Relaxed structures from a DFT study of these cases:
- a 2-atom Ta cluster on bare TiC(100)
- a single Ta adatom on bare TiC(100)
- a 3-atom Ta cluster on bare TiC(100)
- a 4-atom Ta cluster on bare TiC(100)
- a 5-atom Ta cluster on bare TiC(100)
- a 6-atom Ta cluster on bare TiC(100)

They can include metastable forms and reference structures, such as a clean host or a free molecule. Learned potentials proposed many of the starting structures, and made any amorphous part.

A slab (C52Ta3Ti52), relaxed in RPBE with the first 52 atoms held:
107
Lattice="11.0156 0 0 0 11.0156 0 0 0 25" pbc="T T F"
C 0 0 2
Ti 2.118 0.424 2
C 4.237 0.847 2
Ti 6.355 1.271 2
C 8.474 1.695 2
Ti 10.592 2.118 2
C 1.695 2.542 2
Ti 3.813 2.966 2
C 5.932 3.389 2
Ti 8.05 3.813 2
C 10.168 4.237 2
Ti 1.271 4.66 2
C 3.389 5.084 2
Ti 5.508 5.508 2
C 7.626 5.932 2
Ti 9.745 6.355 2
C 0.847 6.779 2
Ti 2.966 7.202 2
C 5.084 7.626 2
Ti 7.202 8.05 2
C 9.321 8.474 2
Ti 0.424 8.897 2
C 2.542 9.321 2
Ti 4.66 9.745 2
C 6.779 10.168 2
Ti 8.897 10.592 2
Ti 0 0 4.16
C 2.118 0.424 4.16
Ti 4.237 0.847 4.16
C 6.355 1.271 4.16
Ti 8.474 1.695 4.16
C 10.592 2.118 4.16
Ti 1.695 2.542 4.16
C 3.813 2.966 4.16
Ti 5.932 3.389 4.16
C 8.05 3.813 4.16
Ti 10.168 4.237 4.16
C 1.271 4.66 4.16
Ti 3.389 5.084 4.16
C 5.508 5.508 4.16
Ti 7.626 5.932 4.16
C 9.745 6.355 4.16
Ti 0.847 6.779 4.16
C 2.966 7.202 4.16
Ti 5.084 7.626 4.16
C 7.202 8.05 4.16
Ti 9.321 8.474 4.16
C 0.424 8.897 4.16
Ti 2.542 9.321 4.16
C 4.66 9.745 4.16
Ti 6.779 10.168 4.16
C 8.897 10.592 4.16
Ti 6.353 1.266 6.225
Ti 8.897 10.59 6.226
Ti 2.125 0.421 6.317
C 8.465 1.684 6.306
Ti 10.598 2.115 6.317
Ti 3.812 2.961 6.326
Ti 8.042 3.818 6.315
Ti 1.271 4.661 6.321
C 3.382 5.084 6.347
Ti 5.501 5.517 6.315
Ti 9.743 6.355 6.326
C 0.846 6.78 6.349
Ti 2.966 7.202 6.311
Ti 7.212 8.055 6.329
Ti 0.424 8.893 6.325
Ti 4.661 9.751 6.326
C 4.249 0.847 6.389
C 1.689 2.538 6.367
C 5.933 3.374 6.375
C 10.161 4.239 6.388
C 7.624 5.932 6.371
C 5.086 7.625 6.353
C 9.319 8.488 6.39
C 2.551 9.32 6.35
C 6.795 10.189 6.382
C 11.008 11.012 6.374
Ti 8.498 1.722 8.355
Ti 3.359 5.097 8.438
Ti 0.862 6.776 8.441
Ti 5.063 7.609 8.441
Ti 2.564 9.286 8.442
Ti 4.176 0.835 8.508
Ti 1.714 2.551 8.461
Ti 5.818 3.449 8.469
Ti 10.197 4.294 8.487
Ti 7.597 5.964 8.468
Ti 9.351 8.414 8.51
Ti 6.722 10.085 8.485
Ti 0.101 10.935 8.47
C 2.155 0.414 8.596
C 3.789 2.969 8.584
C 1.269 4.669 8.579
C 5.491 5.505 8.579
C 9.747 6.391 8.596
C 2.969 7.207 8.577
C 7.204 8.059 8.6
C 0.442 8.888 8.577
C 4.681 9.748 8.591
C 10.61 2.118 8.754
C 8.041 3.836 8.768
C 6.492 1.411 9.441
C 8.997 10.758 9.422
Ta 9.873 1.386 10.565
Ta 7.653 2.857 10.559
Ta 7.495 0.169 10.789

A slab (C52Ta3Ti52), relaxed in PBEsol with the first 52 atoms held:
107
Lattice="11.0156 0 0 0 11.0156 0 0 0 25" pbc="T T F"
C 0 0 2
Ti 2.118 0.424 2
C 4.237 0.847 2
Ti 6.355 1.271 2
C 8.474 1.695 2
Ti 10.592 2.118 2
C 1.695 2.542 2
Ti 3.813 2.966 2
C 5.932 3.389 2
Ti 8.05 3.813 2
C 10.168 4.237 2
Ti 1.271 4.66 2
C 3.389 5.084 2
Ti 5.508 5.508 2
C 7.626 5.932 2
Ti 9.745 6.355 2
C 0.847 6.779 2
Ti 2.966 7.202 2
C 5.084 7.626 2
Ti 7.202 8.05 2
C 9.321 8.474 2
Ti 0.424 8.897 2
C 2.542 9.321 2
Ti 4.66 9.745 2
C 6.779 10.168 2
Ti 8.897 10.592 2
Ti 0 0 4.16
C 2.118 0.424 4.16
Ti 4.237 0.847 4.16
C 6.355 1.271 4.16
Ti 8.474 1.695 4.16
C 10.592 2.118 4.16
Ti 1.695 2.542 4.16
C 3.813 2.966 4.16
Ti 5.932 3.389 4.16
C 8.05 3.813 4.16
Ti 10.168 4.237 4.16
C 1.271 4.66 4.16
Ti 3.389 5.084 4.16
C 5.508 5.508 4.16
Ti 7.626 5.932 4.16
C 9.745 6.355 4.16
Ti 0.847 6.779 4.16
C 2.966 7.202 4.16
Ti 5.084 7.626 4.16
C 7.202 8.05 4.16
Ti 9.321 8.474 4.16
C 0.424 8.897 4.16
Ti 2.542 9.321 4.16
C 4.66 9.745 4.16
Ti 6.779 10.168 4.16
C 8.897 10.592 4.16
Ti 6.351 1.267 6.197
C 8.466 1.684 6.232
Ti 8.898 10.588 6.199
Ti 2.127 0.42 6.268
C 4.247 0.847 6.333
Ti 10.605 2.117 6.269
C 1.691 2.538 6.311
Ti 3.809 2.962 6.277
C 5.932 3.376 6.316
Ti 8.041 3.825 6.268
C 10.163 4.24 6.329
Ti 1.272 4.661 6.273
C 3.381 5.084 6.294
Ti 5.499 5.52 6.266
C 7.623 5.934 6.314
Ti 9.744 6.354 6.277
C 0.846 6.779 6.295
Ti 2.964 7.201 6.265
C 5.085 7.624 6.299
Ti 7.211 8.051 6.28
C 9.319 8.485 6.334
Ti 0.425 8.89 6.276
C 2.55 9.318 6.296
Ti 4.657 9.749 6.277
C 6.793 10.188 6.32
C 11.009 11.011 6.316
Ti 8.511 1.741 8.225
Ti 3.358 5.096 8.345
Ti 0.861 6.774 8.347
Ti 5.06 7.608 8.347
Ti 2.562 9.286 8.348
Ti 4.174 0.835 8.406
Ti 1.713 2.549 8.367
Ti 5.814 3.454 8.366
Ti 10.197 4.291 8.388
Ti 7.597 5.96 8.372
Ti 9.35 8.409 8.408
Ti 6.714 10.073 8.374
Ti 0.106 10.934 8.366
C 2.156 0.413 8.484
C 3.786 2.968 8.475
C 1.268 4.668 8.47
C 5.488 5.506 8.47
C 9.746 6.388 8.484
C 2.966 7.204 8.467
C 7.202 8.05 8.491
C 0.44 8.884 8.47
C 4.672 9.742 8.483
C 10.61 2.119 8.622
C 8.043 3.833 8.633
C 6.503 1.407 9.217
C 8.986 10.769 9.2
Ta 9.841 1.357 10.389
Ta 7.637 2.819 10.382
Ta 7.484 0.161 10.563

A slab (C52Ta3Ti52, net moment 2.7 μB), relaxed in RPBE with the first 52 atoms held:
107
Lattice="11.0156 0 0 0 11.0156 0 0 0 25" pbc="T T F"
C 0 0 2
Ti 2.118 0.424 2
C 4.237 0.847 2
Ti 6.355 1.271 2
C 8.474 1.695 2
Ti 10.592 2.118 2
C 1.695 2.542 2
Ti 3.813 2.966 2
C 5.932 3.389 2
Ti 8.05 3.813 2
C 10.168 4.237 2
Ti 1.271 4.66 2
C 3.389 5.084 2
Ti 5.508 5.508 2
C 7.626 5.932 2
Ti 9.745 6.355 2
C 0.847 6.779 2
Ti 2.966 7.202 2
C 5.084 7.626 2
Ti 7.202 8.05 2
C 9.321 8.474 2
Ti 0.424 8.897 2
C 2.542 9.321 2
Ti 4.66 9.745 2
C 6.779 10.168 2
Ti 8.897 10.592 2
Ti 0 0 4.16
C 2.118 0.424 4.16
Ti 4.237 0.847 4.16
C 6.355 1.271 4.16
Ti 8.474 1.695 4.16
C 10.592 2.118 4.16
Ti 1.695 2.542 4.16
C 3.813 2.966 4.16
Ti 5.932 3.389 4.16
C 8.05 3.813 4.16
Ti 10.168 4.237 4.16
C 1.271 4.66 4.16
Ti 3.389 5.084 4.16
C 5.508 5.508 4.16
Ti 7.626 5.932 4.16
C 9.745 6.355 4.16
Ti 0.847 6.779 4.16
C 2.966 7.202 4.16
Ti 5.084 7.626 4.16
C 7.202 8.05 4.16
Ti 9.321 8.474 4.16
C 0.424 8.897 4.16
Ti 2.542 9.321 4.16
C 4.66 9.745 4.16
Ti 6.779 10.168 4.16
C 8.897 10.592 4.16
C 0.005 0.008 6.337
Ti 2.143 0.433 6.307
Ti 6.361 1.258 6.335
Ti 10.595 2.141 6.307
C 1.7 2.559 6.342
Ti 3.813 2.966 6.314
C 5.926 3.373 6.342
Ti 8.047 3.791 6.307
Ti 1.265 4.673 6.335
Ti 5.483 5.498 6.307
C 7.621 5.924 6.337
Ti 9.744 6.347 6.298
Ti 2.956 7.209 6.342
Ti 7.189 8.044 6.3
C 9.321 8.474 6.27
Ti 0.437 8.903 6.3
Ti 4.67 9.738 6.342
Ti 8.897 10.6 6.298
C 4.243 0.842 6.352
C 8.478 1.684 6.37
C 10.164 4.248 6.37
C 3.383 5.089 6.352
C 0.834 6.794 6.41
C 5.085 7.625 6.379
C 2.541 9.322 6.379
C 6.792 10.153 6.41
Ti 9.321 8.473 8.289
Ti 0.089 0.131 8.377
Ti 1.717 2.582 8.438
Ti 5.909 3.35 8.438
Ti 7.537 5.801 8.377
Ti 4.244 0.852 8.452
Ti 8.484 1.704 8.481
Ti 10.158 4.228 8.481
Ti 3.382 5.08 8.452
Ti 0.867 6.773 8.547
Ti 5.058 7.598 8.49
Ti 2.568 9.349 8.49
Ti 6.759 10.175 8.547
C 2.141 0.46 8.555
C 6.358 1.245 8.588
C 10.608 2.162 8.562
C 3.813 2.966 8.572
C 8.034 3.769 8.562
C 1.268 4.686 8.588
C 5.485 5.472 8.555
C 2.965 7.202 8.602
C 4.661 9.745 8.602
C 9.661 6.358 8.841
C 7.231 7.967 8.844
C 0.394 8.98 8.844
C 8.98 10.589 8.84
Ta 8.549 7.33 10.451
Ta 10.091 9.619 10.451
Ta 9.316 8.477 12.678

A slab (C52Ta3Ti52, net moment 1.8 μB), relaxed in PBEsol with the first 52 atoms held:
107
Lattice="11.0156 0 0 0 11.0156 0 0 0 25" pbc="T T F"
C 0 0 2
Ti 2.118 0.424 2
C 4.237 0.847 2
Ti 6.355 1.271 2
C 8.474 1.695 2
Ti 10.592 2.118 2
C 1.695 2.542 2
Ti 3.813 2.966 2
C 5.932 3.389 2
Ti 8.05 3.813 2
C 10.168 4.237 2
Ti 1.271 4.66 2
C 3.389 5.084 2
Ti 5.508 5.508 2
C 7.626 5.932 2
Ti 9.745 6.355 2
C 0.847 6.779 2
Ti 2.966 7.202 2
C 5.084 7.626 2
Ti 7.202 8.05 2
C 9.321 8.474 2
Ti 0.424 8.897 2
C 2.542 9.321 2
Ti 4.66 9.745 2
C 6.779 10.168 2
Ti 8.897 10.592 2
Ti 0 0 4.16
C 2.118 0.424 4.16
Ti 4.237 0.847 4.16
C 6.355 1.271 4.16
Ti 8.474 1.695 4.16
C 10.592 2.118 4.16
Ti 1.695 2.542 4.16
C 3.813 2.966 4.16
Ti 5.932 3.389 4.16
C 8.05 3.813 4.16
Ti 10.168 4.237 4.16
C 1.271 4.66 4.16
Ti 3.389 5.084 4.16
C 5.508 5.508 4.16
Ti 7.626 5.932 4.16
C 9.745 6.355 4.16
Ti 0.847 6.779 4.16
C 2.966 7.202 4.16
Ti 5.084 7.626 4.16
C 7.202 8.05 4.16
Ti 9.321 8.474 4.16
C 0.424 8.897 4.16
Ti 2.542 9.321 4.16
C 4.66 9.745 4.16
Ti 6.779 10.168 4.16
C 8.897 10.592 4.16
C 9.321 8.474 6.207
C 0.009 0.012 6.276
Ti 2.143 0.435 6.26
C 4.243 0.843 6.298
Ti 6.36 1.259 6.285
C 8.477 1.687 6.314
Ti 10.596 2.142 6.26
C 1.7 2.557 6.291
Ti 3.813 2.966 6.27
C 5.927 3.375 6.291
Ti 8.046 3.789 6.26
C 10.165 4.245 6.314
Ti 1.266 4.672 6.285
C 3.383 5.088 6.298
Ti 5.483 5.496 6.26
C 7.618 5.92 6.276
Ti 9.746 6.345 6.267
C 0.838 6.79 6.343
Ti 2.958 7.208 6.291
C 5.083 7.625 6.321
Ti 7.186 8.044 6.269
Ti 0.44 8.903 6.269
C 2.543 9.322 6.321
Ti 4.668 9.739 6.291
C 6.788 10.157 6.343
Ti 8.896 10.603 6.267
Ti 9.321 8.473 8.182
Ti 0.081 0.119 8.277
Ti 1.714 2.575 8.346
Ti 5.912 3.356 8.346
Ti 7.545 5.812 8.277
Ti 4.244 0.852 8.356
Ti 8.485 1.702 8.38
Ti 10.156 4.23 8.38
Ti 3.382 5.08 8.356
Ti 0.863 6.775 8.434
Ti 5.063 7.601 8.386
Ti 2.563 9.346 8.386
Ti 6.763 10.172 8.434
C 2.142 0.46 8.453
C 6.357 1.247 8.478
C 10.609 2.16 8.457
C 3.813 2.966 8.463
C 8.033 3.771 8.457
C 1.269 4.684 8.478
C 5.484 5.472 8.453
C 2.964 7.202 8.488
C 4.662 9.745 8.488
C 9.674 6.361 8.658
C 7.23 7.981 8.658
C 0.396 8.966 8.658
C 8.968 10.586 8.658
Ta 8.524 7.285 10.275
Ta 10.117 9.663 10.275
Ta 9.319 8.475 12.337

A slab (C52Ta4Ti52), relaxed in r2SCAN+rVV10 with the first 52 atoms held:
108
Lattice="11.0156 0 0 0 11.0156 0 0 0 25" pbc="T T F"
C 0 0 2
Ti 2.118 0.424 2
C 4.237 0.847 2
Ti 6.355 1.271 2
C 8.474 1.695 2
Ti 10.592 2.118 2
C 1.695 2.542 2
Ti 3.813 2.966 2
C 5.932 3.389 2
Ti 8.05 3.813 2
C 10.168 4.237 2
Ti 1.271 4.66 2
C 3.389 5.084 2
Ti 5.508 5.508 2
C 7.626 5.932 2
Ti 9.745 6.355 2
C 0.847 6.779 2
Ti 2.966 7.202 2
C 5.084 7.626 2
Ti 7.202 8.05 2
C 9.321 8.474 2
Ti 0.424 8.897 2
C 2.542 9.321 2
Ti 4.66 9.745 2
C 6.779 10.168 2
Ti 8.897 10.592 2
Ti 0 0 4.16
C 2.118 0.424 4.16
Ti 4.237 0.847 4.16
C 6.355 1.271 4.16
Ti 8.474 1.695 4.16
C 10.592 2.118 4.16
Ti 1.695 2.542 4.16
C 3.813 2.966 4.16
Ti 5.932 3.389 4.16
C 8.05 3.813 4.16
Ti 10.168 4.237 4.16
C 1.271 4.66 4.16
Ti 3.389 5.084 4.16
C 5.508 5.508 4.16
Ti 7.626 5.932 4.16
C 9.745 6.355 4.16
Ti 0.847 6.779 4.16
C 2.966 7.202 4.16
Ti 5.084 7.626 4.16
C 7.202 8.05 4.16
Ti 9.321 8.474 4.16
C 0.424 8.897 4.16
Ti 2.542 9.321 4.16
C 4.66 9.745 4.16
Ti 6.779 10.168 4.16
C 8.897 10.592 4.16
Ti 0.427 8.894 6.199
Ti 2.126 0.424 6.303
C 4.237 0.842 6.336
Ti 6.359 1.271 6.297
C 8.462 1.697 6.341
Ti 10.585 2.146 6.291
C 1.704 2.551 6.335
Ti 3.817 2.967 6.293
C 5.933 3.388 6.321
Ti 8.041 3.813 6.29
C 10.168 4.244 6.327
Ti 1.279 4.659 6.287
C 3.391 5.085 6.324
Ti 5.508 5.508 6.287
C 7.623 5.929 6.32
Ti 9.755 6.358 6.293
Ti 2.956 7.2 6.306
C 5.088 7.624 6.324
Ti 7.19 8.041 6.277
C 9.333 8.473 6.321
C 2.525 9.315 6.346
Ti 4.667 9.741 6.291
C 6.778 10.164 6.338
Ti 8.889 10.588 6.301
C 11.014 11.011 6.284
C 0.847 6.788 6.358
Ti 10.975 0.124 8.285
Ti 4.273 0.85 8.402
Ti 8.413 1.715 8.437
Ti 1.774 2.596 8.427
Ti 5.924 3.395 8.392
Ti 10.137 4.271 8.379
Ti 3.425 5.087 8.393
Ti 7.608 5.91 8.39
Ti 5.097 7.604 8.393
Ti 9.238 8.392 8.367
Ti 2.619 9.269 8.425
Ti 6.752 10.155 8.407
C 6.346 1.268 8.513
C 10.562 2.148 8.52
C 3.834 2.985 8.501
C 8.041 3.824 8.511
C 5.508 5.512 8.506
C 9.758 6.363 8.515
Ti 0.875 6.685 8.465
C 2.959 7.205 8.515
C 7.221 8.041 8.523
C 4.655 9.728 8.523
C 2.148 0.421 8.609
C 1.274 4.694 8.552
C 8.911 10.57 8.606
C 0.483 9.308 9.507
Ta 9.752 9.918 10.49
Ta 1.44 10.935 10.536
Ta 10.911 1.988 10.563
Ta 10.357 0.363 12.335

A slab (C52Ta4Ti52), relaxed in r2SCAN+rVV10 with the first 52 atoms held:
108
Lattice="11.0156 0 0 0 11.0156 0 0 0 25" pbc="T T F"
C 0 0 2
Ti 2.118 0.424 2
C 4.237 0.847 2
Ti 6.355 1.271 2
C 8.474 1.695 2
Ti 10.592 2.118 2
C 1.695 2.542 2
Ti 3.813 2.966 2
C 5.932 3.389 2
Ti 8.05 3.813 2
C 10.168 4.237 2
Ti 1.271 4.66 2
C 3.389 5.084 2
Ti 5.508 5.508 2
C 7.626 5.932 2
Ti 9.745 6.355 2
C 0.847 6.779 2
Ti 2.966 7.202 2
C 5.084 7.626 2
Ti 7.202 8.05 2
C 9.321 8.474 2
Ti 0.424 8.897 2
C 2.542 9.321 2
Ti 4.66 9.745 2
C 6.779 10.168 2
Ti 8.897 10.592 2
Ti 0 0 4.16
C 2.118 0.424 4.16
Ti 4.237 0.847 4.16
C 6.355 1.271 4.16
Ti 8.474 1.695 4.16
C 10.592 2.118 4.16
Ti 1.695 2.542 4.16
C 3.813 2.966 4.16
Ti 5.932 3.389 4.16
C 8.05 3.813 4.16
Ti 10.168 4.237 4.16
C 1.271 4.66 4.16
Ti 3.389 5.084 4.16
C 5.508 5.508 4.16
Ti 7.626 5.932 4.16
C 9.745 6.355 4.16
Ti 0.847 6.779 4.16
C 2.966 7.202 4.16
Ti 5.084 7.626 4.16
C 7.202 8.05 4.16
Ti 9.321 8.474 4.16
C 0.424 8.897 4.16
Ti 2.542 9.321 4.16
C 4.66 9.745 4.16
Ti 6.779 10.168 4.16
C 8.897 10.592 4.16
Ti 8.894 10.591 6.197
Ti 2.147 0.428 6.29
C 4.243 0.849 6.327
Ti 6.365 1.262 6.302
C 8.477 1.676 6.343
Ti 10.59 2.127 6.305
C 1.695 2.554 6.333
Ti 3.815 2.974 6.287
C 5.928 3.39 6.324
Ti 8.041 3.818 6.287
C 10.161 4.239 6.336
Ti 1.271 4.664 6.293
C 3.389 5.086 6.323
Ti 5.505 5.507 6.29
C 7.623 5.924 6.323
Ti 9.74 6.342 6.278
C 0.844 6.782 6.335
Ti 2.965 7.206 6.296
C 5.084 7.626 6.325
Ti 7.194 8.058 6.296
C 9.314 8.484 6.322
Ti 0.422 8.889 6.301
C 2.553 9.315 6.343
Ti 4.659 9.737 6.291
C 11.013 11.009 6.283
C 6.793 10.168 6.354
Ti 0.13 0.009 8.284
Ti 4.274 0.869 8.379
Ti 8.404 1.741 8.42
Ti 1.714 2.638 8.422
Ti 5.915 3.402 8.394
Ti 10.148 4.267 8.406
Ti 3.395 5.1 8.395
Ti 7.598 5.913 8.393
Ti 0.854 6.755 8.402
Ti 5.083 7.6 8.395
Ti 9.271 8.361 8.367
Ti 2.583 9.273 8.439
C 2.157 0.409 8.525
C 6.36 1.258 8.508
C 3.816 2.975 8.541
C 8.04 3.794 8.526
C 1.271 4.692 8.508
C 5.509 5.513 8.505
C 9.726 6.364 8.517
C 2.974 7.203 8.511
C 7.207 8.056 8.519
C 4.704 9.743 8.525
Ti 6.689 10.146 8.458
C 10.572 2.143 8.599
C 0.402 8.906 8.614
C 9.239 10.813 9.493
Ta 10.376 1.311 10.531
Ta 10.474 9.443 10.485
Ta 1.854 0.661 10.564
Ta 0.554 10.563 12.349

A slab (C52Ta4Ti52), relaxed in r2SCAN+rVV10 with the first 52 atoms held:
108
Lattice="11.0156 0 0 0 11.0156 0 0 0 25" pbc="T T F"
C 0 0 2
Ti 2.118 0.424 2
C 4.237 0.847 2
Ti 6.355 1.271 2
C 8.474 1.695 2
Ti 10.592 2.118 2
C 1.695 2.542 2
Ti 3.813 2.966 2
C 5.932 3.389 2
Ti 8.05 3.813 2
C 10.168 4.237 2
Ti 1.271 4.66 2
C 3.389 5.084 2
Ti 5.508 5.508 2
C 7.626 5.932 2
Ti 9.745 6.355 2
C 0.847 6.779 2
Ti 2.966 7.202 2
C 5.084 7.626 2
Ti 7.202 8.05 2
C 9.321 8.474 2
Ti 0.424 8.897 2
C 2.542 9.321 2
Ti 4.66 9.745 2
C 6.779 10.168 2
Ti 8.897 10.592 2
Ti 0 0 4.16
C 2.118 0.424 4.16
Ti 4.237 0.847 4.16
C 6.355 1.271 4.16
Ti 8.474 1.695 4.16
C 10.592 2.118 4.16
Ti 1.695 2.542 4.16
C 3.813 2.966 4.16
Ti 5.932 3.389 4.16
C 8.05 3.813 4.16
Ti 10.168 4.237 4.16
C 1.271 4.66 4.16
Ti 3.389 5.084 4.16
C 5.508 5.508 4.16
Ti 7.626 5.932 4.16
C 9.745 6.355 4.16
Ti 0.847 6.779 4.16
C 2.966 7.202 4.16
Ti 5.084 7.626 4.16
C 7.202 8.05 4.16
Ti 9.321 8.474 4.16
C 0.424 8.897 4.16
Ti 2.542 9.321 4.16
C 4.66 9.745 4.16
Ti 6.779 10.168 4.16
C 8.897 10.592 4.16
C 0.004 0.004 6.339
Ti 2.114 0.421 6.283
C 4.236 0.847 6.291
Ti 6.359 1.272 6.282
C 8.467 1.695 6.338
Ti 10.592 2.12 6.293
C 1.691 2.542 6.329
Ti 3.81 2.971 6.282
C 5.933 3.389 6.327
Ti 8.052 3.815 6.291
C 10.166 4.238 6.319
Ti 1.268 4.666 6.288
C 3.388 5.085 6.321
Ti 5.509 5.503 6.28
C 7.629 5.934 6.319
Ti 9.746 6.356 6.29
C 0.847 6.777 6.322
Ti 2.961 7.193 6.288
C 5.085 7.621 6.318
Ti 7.211 8.047 6.287
C 9.323 8.473 6.324
Ti 0.424 8.896 6.295
C 2.537 9.322 6.339
Ti 4.662 9.741 6.298
C 6.785 10.171 6.342
Ti 8.896 10.594 6.296
Ti 4.226 0.885 8.334
Ti 10.985 0 8.409
Ti 8.499 1.716 8.408
Ti 1.665 2.596 8.388
Ti 5.938 3.446 8.384
Ti 10.162 4.248 8.392
Ti 3.382 5.085 8.398
Ti 7.64 5.932 8.392
Ti 0.836 6.765 8.398
Ti 5.099 7.558 8.361
Ti 9.334 8.461 8.396
Ti 2.498 9.263 8.418
Ti 6.841 10.133 8.423
C 10.574 2.129 8.512
C 3.808 2.99 8.538
C 8.054 3.828 8.506
C 1.263 4.662 8.503
C 5.513 5.507 8.498
C 9.747 6.352 8.507
C 2.959 7.187 8.524
C 7.217 8.037 8.522
C 0.417 8.886 8.512
C 4.673 9.686 8.544
C 8.915 10.588 8.514
C 2.111 0.449 8.645
C 6.352 1.298 8.647
Ta 2.747 0.508 10.639
Ta 5.707 1.121 10.636
Ta 4.653 9.773 10.561
Ta 4.266 0.678 12.633

A slab (C52Ta4Ti52), relaxed in r2SCAN+rVV10 with the first 52 atoms held:
108
Lattice="11.0156 0 0 0 11.0156 0 0 0 25" pbc="T T F"
C 0 0 2
Ti 2.118 0.424 2
C 4.237 0.847 2
Ti 6.355 1.271 2
C 8.474 1.695 2
Ti 10.592 2.118 2
C 1.695 2.542 2
Ti 3.813 2.966 2
C 5.932 3.389 2
Ti 8.05 3.813 2
C 10.168 4.237 2
Ti 1.271 4.66 2
C 3.389 5.084 2
Ti 5.508 5.508 2
C 7.626 5.932 2
Ti 9.745 6.355 2
C 0.847 6.779 2
Ti 2.966 7.202 2
C 5.084 7.626 2
Ti 7.202 8.05 2
C 9.321 8.474 2
Ti 0.424 8.897 2
C 2.542 9.321 2
Ti 4.66 9.745 2
C 6.779 10.168 2
Ti 8.897 10.592 2
Ti 0 0 4.16
C 2.118 0.424 4.16
Ti 4.237 0.847 4.16
C 6.355 1.271 4.16
Ti 8.474 1.695 4.16
C 10.592 2.118 4.16
Ti 1.695 2.542 4.16
C 3.813 2.966 4.16
Ti 5.932 3.389 4.16
C 8.05 3.813 4.16
Ti 10.168 4.237 4.16
C 1.271 4.66 4.16
Ti 3.389 5.084 4.16
C 5.508 5.508 4.16
Ti 7.626 5.932 4.16
C 9.745 6.355 4.16
Ti 0.847 6.779 4.16
C 2.966 7.202 4.16
Ti 5.084 7.626 4.16
C 7.202 8.05 4.16
Ti 9.321 8.474 4.16
C 0.424 8.897 4.16
Ti 2.542 9.321 4.16
C 4.66 9.745 4.16
Ti 6.779 10.168 4.16
C 8.897 10.592 4.16
C 11.013 0.001 6.321
Ti 2.107 0.423 6.287
C 4.232 0.852 6.321
Ti 6.365 1.265 6.281
C 8.477 1.697 6.319
Ti 10.592 2.118 6.286
C 1.691 2.54 6.319
Ti 3.804 2.971 6.281
C 5.936 3.385 6.321
Ti 8.061 3.813 6.287
C 10.171 4.236 6.321
Ti 1.272 4.659 6.294
C 3.381 5.08 6.334
Ti 5.51 5.508 6.305
C 7.639 5.932 6.335
Ti 9.74 6.351 6.294
C 0.852 6.779 6.341
Ti 2.958 7.201 6.304
C 5.084 7.626 6.291
Ti 7.21 8.051 6.304
C 9.316 8.473 6.341
Ti 0.428 8.901 6.294
C 2.529 9.321 6.335
Ti 4.658 9.745 6.306
C 6.788 10.173 6.334
Ti 8.896 10.593 6.294
Ti 5.084 7.626 8.309
Ti 11 0.016 8.394
Ti 4.216 0.902 8.363
Ti 8.493 1.704 8.391
Ti 1.676 2.532 8.391
Ti 5.952 3.334 8.363
Ti 10.184 4.221 8.394
Ti 3.342 5.026 8.436
Ti 7.695 5.894 8.439
Ti 0.809 6.766 8.404
Ti 9.359 8.486 8.404
Ti 2.473 9.359 8.439
Ti 6.826 10.226 8.436
C 2.098 0.434 8.508
C 6.367 1.283 8.498
C 10.592 2.118 8.502
C 3.802 2.954 8.498
C 8.07 3.803 8.509
C 1.26 4.644 8.506
C 5.517 5.463 8.497
C 9.766 6.35 8.509
C 0.402 8.902 8.509
C 4.651 9.79 8.497
C 8.908 10.608 8.506
C 2.954 7.199 8.647
C 7.214 8.053 8.647
Ta 5.51 5.574 10.489
Ta 4.659 9.678 10.489
Ta 3.597 7.326 10.622
Ta 6.571 7.926 10.622
